Relaxed surfaces of Fe3Al2Si (P-3m1)

Miller indices refer to the conventional cell with roughly a = 4.0 Å, c = 4.9 Å. A slab's termination, or an adsorbate's site, needn't be the most stable one. Unless it was free, the lattice is the bulk crystal's, which may come from another functional.

A (10-12) slab (8 Al, 12 Fe and 4 Si atoms), relaxed in RPBE:
24
Lattice="4.0192 0 0 0 8.5325 0 0 0 20.2841" pbc="T T F"
Al 2.01 4.316 6.949
Al 2.01 1.461 7.034
Fe 0 8.434 7.109
Fe 0 2.948 7.178
Fe 0 5.754 7.19
Si 2.01 7.112 7.21
Al 0 1.43 9.059
Si 0 4.288 9.141
Fe 2.01 5.639 9.125
Fe 2.01 0.053 9.154
Fe 2.01 2.907 9.188
Al 0 7.149 9.186
Si 2.01 1.446 11.143
Fe 0 2.827 11.096
Fe 0 5.681 11.131
Al 2.01 7.118 11.098
Fe 0 0.095 11.159
Al 2.01 4.304 11.225
Fe 2.01 2.786 13.106
Si 0 7.155 13.074
Fe 2.01 8.512 13.094
Fe 2.01 5.832 13.175
Al 0 1.418 13.335
Al 0 4.273 13.25

A (10-12) slab with C added as an adsorbate (16 Al, 1 C, 24 Fe and 8 Si atoms), relaxed in RPBE with the first 24 atoms held:
49
Lattice="8.0383 0 0 0 8.5325 0 0 0 20.2841" pbc="T T F"
Al 2.01 4.316 5.699
Al 6.029 4.316 5.699
Al 2.01 1.461 5.784
Al 6.029 1.461 5.784
Fe 0 2.948 5.928
Fe 4.019 2.948 5.928
Fe 0 5.754 5.94
Fe 4.019 5.754 5.94
Fe 0 8.434 5.859
Fe 4.019 8.434 5.859
Si 2.01 7.112 5.96
Si 6.029 7.112 5.96
Al 0 1.43 7.809
Al 4.019 1.43 7.809
Fe 2.01 0.053 7.904
Fe 6.029 0.053 7.904
Fe 2.01 2.907 7.938
Fe 6.029 2.907 7.938
Si 0 4.288 7.891
Si 4.019 4.288 7.891
Fe 2.01 5.639 7.875
Fe 6.029 5.639 7.875
Al 0 7.149 7.936
Al 4.019 7.149 7.936
Si 2.009 1.457 9.848
Al 2.009 7.096 9.828
Al 6.029 7.126 9.842
Fe 0.017 0.105 9.934
Fe 4.002 0.105 9.934
Si 6.028 1.439 9.885
Fe 0.006 2.809 9.873
Fe 4.012 2.809 9.873
Fe 4.023 5.684 9.882
Fe 8.034 5.683 9.882
Al 2.009 4.319 9.956
Al 6.028 4.299 9.961
Fe 6.028 2.784 11.841
Si 4.031 7.149 11.827
Si 8.024 7.149 11.826
Fe 6.028 8.507 11.842
Fe 2.009 2.781 11.9
Fe 2.009 5.829 11.933
Fe 6.028 5.827 11.914
Fe 2.009 8.529 11.866
Al 4.036 4.272 12.002
Al 8.02 4.272 12.002
Al 4.057 1.414 12.15
Al 7.998 1.414 12.15
C 2.007 1.38 12.955

A (10-12) slab with C added as an adsorbate (16 Al, 1 C, 24 Fe and 8 Si atoms), relaxed in RPBE with the first 24 atoms held:
49
Lattice="8.0383 0 0 0 8.5325 0 0 0 20.2841" pbc="T T F"
Al 2.01 4.316 5.699
Al 6.029 4.316 5.699
Al 2.01 1.461 5.784
Al 6.029 1.461 5.784
Fe 0 2.948 5.928
Fe 4.019 2.948 5.928
Fe 0 5.754 5.94
Fe 4.019 5.754 5.94
Fe 0 8.434 5.859
Fe 4.019 8.434 5.859
Si 2.01 7.112 5.96
Si 6.029 7.112 5.96
Al 0 1.43 7.809
Al 4.019 1.43 7.809
Fe 2.01 0.053 7.904
Fe 6.029 0.053 7.904
Fe 2.01 2.907 7.938
Fe 6.029 2.907 7.938
Si 0 4.288 7.891
Si 4.019 4.288 7.891
Fe 2.01 5.639 7.875
Fe 6.029 5.639 7.875
Al 0 7.149 7.936
Al 4.019 7.149 7.936
Al 2.01 7.136 9.827
Al 6.029 7.116 9.843
Fe 4.025 0.094 9.915
Fe 8.033 0.094 9.915
Si 2.01 1.419 9.865
Si 6.029 1.452 9.872
Fe 0.012 2.835 9.875
Fe 4.007 2.835 9.875
Al 2.01 4.296 9.923
Fe 0.009 5.679 9.907
Fe 4.01 5.679 9.907
Al 6.029 4.306 9.969
Fe 6.029 0.006 11.839
Fe 6.029 2.757 11.847
Si 4.029 7.167 11.835
Si 8.028 7.167 11.835
Fe 2.01 2.853 11.914
Fe 2.01 5.781 11.942
Fe 6.029 5.85 11.922
Fe 2.01 8.498 11.854
Al 4.083 4.279 12.044
Al 7.974 4.279 12.044
Al 0.019 1.423 12.102
Al 4.001 1.423 12.102
C 2.01 4.298 12.911

A (10-12) slab (12 Al, 18 Fe and 6 Si atoms), relaxed in RPBE:
36
Lattice="4.0192 0 0 0 8.5325 0 0 0 24.3128" pbc="T T F"
Al 2.01 4.317 6.942
Al 2.01 1.459 7.032
Fe 0 8.435 7.111
Fe 0 2.948 7.181
Fe 0 5.759 7.194
Si 2.01 7.12 7.206
Al 0 1.422 9.071
Si 0 4.298 9.145
Fe 2.01 5.652 9.111
Fe 2.01 0.049 9.153
Fe 2.01 2.907 9.168
Al 0 7.155 9.196
Si 2.01 1.456 11.15
Fe 0 2.832 11.09
Al 2.01 7.114 11.119
Fe 0 0.072 11.193
Al 2.01 4.31 11.188
Fe 0 5.71 11.151
Al 0 4.282 13.125
Fe 2.01 8.519 13.12
Al 0 1.477 13.194
Fe 2.01 2.881 13.162
Fe 2.01 5.759 13.223
Si 0 7.135 13.163
Al 2.01 1.437 15.117
Fe 0 5.684 15.145
Fe 0 0.01 15.16
Fe 0 2.939 15.202
Si 2.01 4.293 15.168
Al 2.01 7.169 15.242
Si 0 1.472 17.107
Fe 2.01 2.832 17.119
Fe 2.01 5.643 17.131
Fe 2.01 0.156 17.201
Al 0 7.132 17.281
Al 0 4.274 17.37

A (10-12) slab with H added as an adsorbate (24 Al, 36 Fe, 1 H and 12 Si atoms), relaxed in RPBE with the first 36 atoms held:
73
Lattice="8.0383 0 0 0 8.5325 0 0 0 24.3128" pbc="T T F"
Al 2.01 4.317 5.692
Al 6.029 4.317 5.692
Al 2.01 1.459 5.782
Al 6.029 1.459 5.782
Fe 0 2.948 5.931
Fe 4.019 2.948 5.931
Fe 0 5.759 5.944
Fe 4.019 5.759 5.944
Fe 0 8.435 5.861
Fe 4.019 8.435 5.861
Si 2.01 7.12 5.956
Si 6.029 7.12 5.956
Al 0 1.422 7.821
Al 4.019 1.422 7.821
Fe 2.01 0.049 7.903
Fe 6.029 0.049 7.903
Fe 2.01 2.907 7.918
Fe 6.029 2.907 7.918
Si 0 4.298 7.895
Si 4.019 4.298 7.895
Fe 2.01 5.652 7.861
Fe 6.029 5.652 7.861
Al 0 7.155 7.946
Al 4.019 7.155 7.946
Fe 0 2.832 9.84
Fe 4.019 2.832 9.84
Fe 0 0.072 9.943
Fe 4.019 0.072 9.943
Si 2.01 1.456 9.9
Si 6.029 1.456 9.9
Al 2.01 4.31 9.938
Al 6.029 4.31 9.938
Fe 0 5.71 9.901
Fe 4.019 5.71 9.901
Al 2.01 7.114 9.869
Al 6.029 7.114 9.869
Al 4.015 1.477 11.944
Al 8.037 1.477 11.945
Fe 2.007 2.882 11.918
Fe 6.026 2.879 11.906
Al 4.017 4.281 11.876
Al 8.037 4.282 11.878
Si 4.016 7.135 11.911
Si 8.037 7.135 11.913
Fe 2.007 8.522 11.867
Fe 6.027 8.521 11.868
Fe 2.007 5.755 11.971
Fe 6.027 5.759 11.966
Fe 4.018 0.011 13.909
Fe 8.03 0.009 13.913
Al 2.004 1.426 13.872
Al 6.024 1.443 13.861
Si 2.003 4.308 13.942
Si 6.024 4.289 13.892
Fe 4.016 5.685 13.895
Fe 8.032 5.688 13.899
Fe 0 2.938 13.957
Fe 4.008 2.94 13.954
Al 2.007 7.166 13.973
Al 6.021 7.168 13.984
Fe 6.02 0.185 15.944
Si 4.005 1.475 15.86
Si 8.036 1.471 15.867
Fe 2.001 2.811 15.871
Fe 6.02 2.861 15.857
Fe 6.02 5.594 15.863
Fe 2.002 5.733 15.936
Fe 2.008 0.113 15.979
Al 4.07 7.134 16.01
Al 7.961 7.135 16.01
Al 0.032 4.282 16.132
Al 3.969 4.281 16.128
H 1.731 7.178 16.865

A (10-12) slab with H added as an adsorbate (24 Al, 36 Fe, 1 H and 12 Si atoms), relaxed in RPBE with the first 36 atoms held:
73
Lattice="8.0383 0 0 0 8.5325 0 0 0 24.3128" pbc="T T F"
Al 2.01 4.317 5.692
Al 6.029 4.317 5.692
Al 2.01 1.459 5.782
Al 6.029 1.459 5.782
Fe 0 2.948 5.931
Fe 4.019 2.948 5.931
Fe 0 5.759 5.944
Fe 4.019 5.759 5.944
Fe 0 8.435 5.861
Fe 4.019 8.435 5.861
Si 2.01 7.12 5.956
Si 6.029 7.12 5.956
Al 0 1.422 7.821
Al 4.019 1.422 7.821
Fe 2.01 0.049 7.903
Fe 6.029 0.049 7.903
Fe 2.01 2.907 7.918
Fe 6.029 2.907 7.918
Si 0 4.298 7.895
Si 4.019 4.298 7.895
Fe 2.01 5.652 7.861
Fe 6.029 5.652 7.861
Al 0 7.155 7.946
Al 4.019 7.155 7.946
Fe 0 2.832 9.84
Fe 4.019 2.832 9.84
Fe 0 0.072 9.943
Fe 4.019 0.072 9.943
Si 2.01 1.456 9.9
Si 6.029 1.456 9.9
Al 2.01 4.31 9.938
Al 6.029 4.31 9.938
Fe 0 5.71 9.901
Fe 4.019 5.71 9.901
Al 2.01 7.114 9.869
Al 6.029 7.114 9.869
Al 0 1.477 11.946
Al 4.019 1.476 11.944
Fe 2.01 2.883 11.913
Fe 6.028 2.878 11.908
Al 0 4.281 11.875
Al 4.018 4.284 11.877
Si -0.001 7.135 11.915
Si 4.018 7.132 11.917
Fe 2.01 8.516 11.871
Fe 6.029 8.521 11.87
Fe 2.005 5.76 11.972
Fe 6.029 5.76 11.965
Fe 0 0.01 13.915
Fe 4.018 0.014 13.914
Al 2.01 1.43 13.857
Al 6.03 1.441 13.87
Si 2.012 4.296 13.922
Si 6.027 4.283 13.89
Fe 4.02 5.681 13.905
Fe 8.028 5.68 13.901
Fe 0.007 2.943 13.96
Fe 4.013 2.937 13.954
Al 2.009 7.166 13.996
Al 6.026 7.175 13.983
Fe 6.003 5.615 15.842
Fe 6.036 0.148 15.949
Fe 2.006 0.168 15.944
Si 4.042 1.474 15.861
Si 8.018 1.474 15.867
Fe 2.005 2.795 15.85
Fe 6.041 2.869 15.867
Fe 1.995 5.652 15.903
Al 4.009 7.132 16.036
Al 8.031 7.112 16.037
Al 0.026 4.307 16.147
Al 3.984 4.263 16.133
H 1.18 5.584 17.247

A (10-12) slab with S added as an adsorbate (24 Al, 36 Fe, 1 S and 12 Si atoms), relaxed in RPBE with the first 36 atoms held:
73
Lattice="8.0383 0 0 0 8.5325 0 0 0 24.3128" pbc="T T F"
Al 2.01 4.317 5.692
Al 6.029 4.317 5.692
Al 2.01 1.459 5.782
Al 6.029 1.459 5.782
Fe 0 2.948 5.931
Fe 4.019 2.948 5.931
Fe 0 5.759 5.944
Fe 4.019 5.759 5.944
Fe 0 8.435 5.861
Fe 4.019 8.435 5.861
Si 2.01 7.12 5.956
Si 6.029 7.12 5.956
Al 0 1.422 7.821
Al 4.019 1.422 7.821
Fe 2.01 0.049 7.903
Fe 6.029 0.049 7.903
Fe 2.01 2.907 7.918
Fe 6.029 2.907 7.918
Si 0 4.298 7.895
Si 4.019 4.298 7.895
Fe 2.01 5.652 7.861
Fe 6.029 5.652 7.861
Al 0 7.155 7.946
Al 4.019 7.155 7.946
Fe 0 2.832 9.84
Fe 4.019 2.832 9.84
Fe 0 0.072 9.943
Fe 4.019 0.072 9.943
Si 2.01 1.456 9.9
Si 6.029 1.456 9.9
Al 2.01 4.31 9.938
Al 6.029 4.31 9.938
Fe 0 5.71 9.901
Fe 4.019 5.71 9.901
Al 2.01 7.114 9.869
Al 6.029 7.114 9.869
Al 0.001 1.473 11.945
Al 4.018 1.473 11.945
Fe 2.01 2.881 11.902
Fe 6.029 2.879 11.904
Al 0.001 4.285 11.879
Al 4.018 4.285 11.879
Si 4.021 7.135 11.92
Si 8.037 7.135 11.92
Fe 2.01 8.513 11.874
Fe 6.029 8.522 11.865
Fe 2.01 5.761 11.976
Fe 6.029 5.759 11.963
Fe 0.009 0.011 13.93
Fe 4.01 0.011 13.93
Al 2.01 1.446 13.853
Al 6.029 1.437 13.853
Fe 4.024 2.938 13.948
Fe 8.034 2.938 13.948
Si 2.01 4.276 13.913
Si 6.029 4.291 13.881
Fe 0.012 5.684 13.916
Fe 4.007 5.684 13.916
Al 2.01 7.16 14.004
Al 6.029 7.17 13.972
Fe 6.029 5.59 15.847
Fe 6.029 0.187 15.935
Si 4.026 1.492 15.86
Si 8.031 1.492 15.86
Fe 2.01 2.809 15.868
Fe 6.029 2.862 15.851
Fe 2.01 0.153 16.017
Fe 2.01 5.693 15.991
Al 4.108 7.134 16.027
Al 7.95 7.134 16.027
Al 0.029 4.265 16.127
Al 3.99 4.265 16.127
S 2.01 7.162 17.573

A (10-12) slab with S added as an adsorbate (24 Al, 36 Fe, 1 S and 12 Si atoms), relaxed in RPBE with the first 36 atoms held:
73
Lattice="8.0383 0 0 0 8.5325 0 0 0 24.3128" pbc="T T F"
Al 2.01 4.317 5.692
Al 6.029 4.317 5.692
Al 2.01 1.459 5.782
Al 6.029 1.459 5.782
Fe 0 2.948 5.931
Fe 4.019 2.948 5.931
Fe 0 5.759 5.944
Fe 4.019 5.759 5.944
Fe 0 8.435 5.861
Fe 4.019 8.435 5.861
Si 2.01 7.12 5.956
Si 6.029 7.12 5.956
Al 0 1.422 7.821
Al 4.019 1.422 7.821
Fe 2.01 0.049 7.903
Fe 6.029 0.049 7.903
Fe 2.01 2.907 7.918
Fe 6.029 2.907 7.918
Si 0 4.298 7.895
Si 4.019 4.298 7.895
Fe 2.01 5.652 7.861
Fe 6.029 5.652 7.861
Al 0 7.155 7.946
Al 4.019 7.155 7.946
Fe 0 2.832 9.84
Fe 4.019 2.832 9.84
Fe 0 0.072 9.943
Fe 4.019 0.072 9.943
Si 2.01 1.456 9.9
Si 6.029 1.456 9.9
Al 2.01 4.31 9.938
Al 6.029 4.31 9.938
Fe 0 5.71 9.901
Fe 4.019 5.71 9.901
Al 2.01 7.114 9.869
Al 6.029 7.114 9.869
Al 0.001 1.48 11.943
Al 4.018 1.48 11.943
Fe 2.01 2.885 11.915
Fe 6.029 2.88 11.906
Al 0 4.282 11.88
Al 4.02 4.282 11.88
Si -0.001 7.131 11.915
Si 4.02 7.131 11.915
Fe 2.01 8.518 11.864
Fe 6.029 8.523 11.866
Fe 2.01 5.759 11.973
Fe 6.029 5.756 11.964
Fe 4.023 0.013 13.904
Fe 8.034 0.013 13.904
Al 2.01 1.427 13.854
Al 6.029 1.443 13.857
Si 2.01 4.299 13.942
Si 6.029 4.29 13.899
Fe 0.012 5.679 13.909
Fe 4.007 5.679 13.909
Fe 0.018 2.939 13.966
Fe 4.001 2.939 13.966
Al 2.01 7.177 13.983
Al 6.029 7.166 13.969
Fe 6.029 0.145 15.934
Fe 2.01 0.16 15.938
Si 4.039 1.456 15.854
Si 8.019 1.456 15.854
Fe 6.029 2.83 15.857
Fe 6.029 5.658 15.858
Fe 2.01 2.786 15.958
Fe 2.01 5.67 15.963
Al 4.026 7.145 16.026
Al 8.032 7.145 16.026
Al 4.066 4.276 16.106
Al 7.992 4.276 16.106
S 2.01 4.24 17.595

A (0001) slab (12 Al, 18 Fe and 6 Si atoms), relaxed in r2SCAN:
36
Lattice="3.9745 0 0 0 6.8832 0 0 0 28.8531" pbc="T T F"
Fe 1.987 3.328 7.458
Al 0 4.87 7.51
Al 1.987 0.748 7.718
Fe 0 2.188 8.562
Fe 1.987 5.433 8.76
Si 0 6.709 9.629
Si 1.987 3.243 9.737
Fe 1.987 0.944 10.209
Fe 0 4.452 10.206
Al 0 2.121 11.175
Al 1.987 5.56 11.26
Fe 1.987 3.245 12.001
Fe 0 6.724 11.985
Al 1.987 0.959 12.73
Al 0 4.433 12.741
Fe 0 2.104 13.669
Fe 1.987 5.547 13.681
Si 1.987 3.255 14.414
Si 0 6.57 14.439
Fe 1.987 0.838 15.185
Fe 0 4.278 15.173
Al 0 1.982 16.123
Al 1.987 5.392 16.113
Fe 1.987 3.101 16.869
Fe 0 6.58 16.853
Al 0 4.265 17.593
Al 1.987 0.822 17.679
Fe 0 1.998 18.644
Fe 1.987 5.373 18.648
Si 0 6.582 19.117
Si 1.987 3.116 19.224
Fe 0 4.392 20.094
Fe 1.987 0.754 20.292
Al 0 2.193 21.136
Al 1.987 4.955 21.344
Fe 0 6.496 21.396

A (10-13) slab (32 Al, 48 Fe and 16 Si atoms), relaxed in r2SCAN:
96
Lattice="7.9483 0 0 -2.1301 11.5065 0 0 0 25.8762" pbc="T T F"
Al -0.613 10.147 7.048
Al 4.184 10.36 7.094
Fe 1.714 11.085 7.255
Fe 5.635 8.481 7.561
Fe 1.704 8.638 7.59
Si -0.278 7.227 7.657
Si 3.671 7.184 7.671
Al -0.21 4.376 8.004
Al 3.744 4.39 8.035
Fe 1.682 5.919 8
Fe 5.68 5.877 8.004
Al -0.097 1.497 8.32
Al 3.848 1.697 8.523
Fe 1.757 3.022 8.64
Fe 5.807 3.026 8.644
Fe 1.984 0.254 8.959
Fe 5.894 0.318 8.982
Fe 0.037 9.019 9.297
Fe 4.012 9.016 9.295
Si 5.882 10.371 9.311
Si 1.958 10.38 9.461
Al 2.065 7.594 9.838
Al 6.039 7.589 9.834
Fe 0.124 6.17 9.863
Fe 4.093 6.17 9.865
Al 2.096 4.831 10.249
Al 6.085 4.85 10.244
Fe 0.127 3.328 10.419
Fe 4.129 3.369 10.413
Fe 0.189 0.648 10.794
Si 6.083 1.927 10.807
Si 2.156 1.975 10.823
Fe 4.117 0.65 10.901
Al 0.019 10.693 11.281
Al 3.991 10.688 11.264
Fe 5.994 9.33 11.449
Fe 2.014 9.317 11.492
Al 0.05 7.939 11.691
Al 4.032 7.939 11.684
Fe 2.068 6.512 11.992
Fe 6.046 6.507 11.991
Si 0.125 5.159 12.242
Si 4.081 5.161 12.218
Fe 6.143 3.744 12.351
Fe 2.141 3.754 12.374
Al 4.123 2.321 12.725
Al 0.154 2.311 12.751
Fe 6.112 0.944 12.933
Fe 2.125 0.952 12.943
Al -1.995 11.091 13.125
Al 1.984 11.081 13.152
Fe 3.966 9.648 13.502
Fe -0.035 9.658 13.526
Si 5.982 8.243 13.635
Si 2.026 8.242 13.658
Fe 0.061 6.895 13.885
Fe 4.04 6.89 13.884
Al 2.075 5.463 14.192
Al 6.057 5.463 14.186
Fe 0.113 4.072 14.427
Fe 4.093 4.086 14.384
Al 2.117 2.715 14.613
Al 6.088 2.709 14.595
Fe 4.121 1.245 14.975
Fe 0.1 1.247 15.083
Si 3.951 11.427 15.053
Si 0.024 11.475 15.07
Fe 1.978 10.033 15.463
Fe 5.98 10.074 15.457
Al 0.022 8.552 15.633
Al 4.011 8.571 15.627
Al 0.069 5.813 16.042
Al 4.042 5.808 16.038
Fe 2.014 7.232 16.011
Fe 5.983 7.232 16.014
Si 4.15 3.022 16.415
Si 0.226 3.032 16.566
Fe 2.095 4.386 16.582
Fe 6.07 4.383 16.58
Fe 2.343 1.577 16.894
Fe 6.253 1.642 16.917
Fe 0.301 10.376 17.233
Fe 4.35 10.381 17.237
Al 4.39 0.198 17.353
Al 0.386 0.399 17.557
Al 2.363 9.012 17.841
Fe 0.428 7.525 17.873
Fe 4.425 7.484 17.876
Al -1.631 9.026 17.873
Si 2.436 6.218 18.205
Si 6.385 6.175 18.219
Fe 4.403 4.764 18.286
Fe 0.473 4.921 18.315
Fe 4.394 2.317 18.62
Al 1.923 3.041 18.782
Al 6.72 3.254 18.828
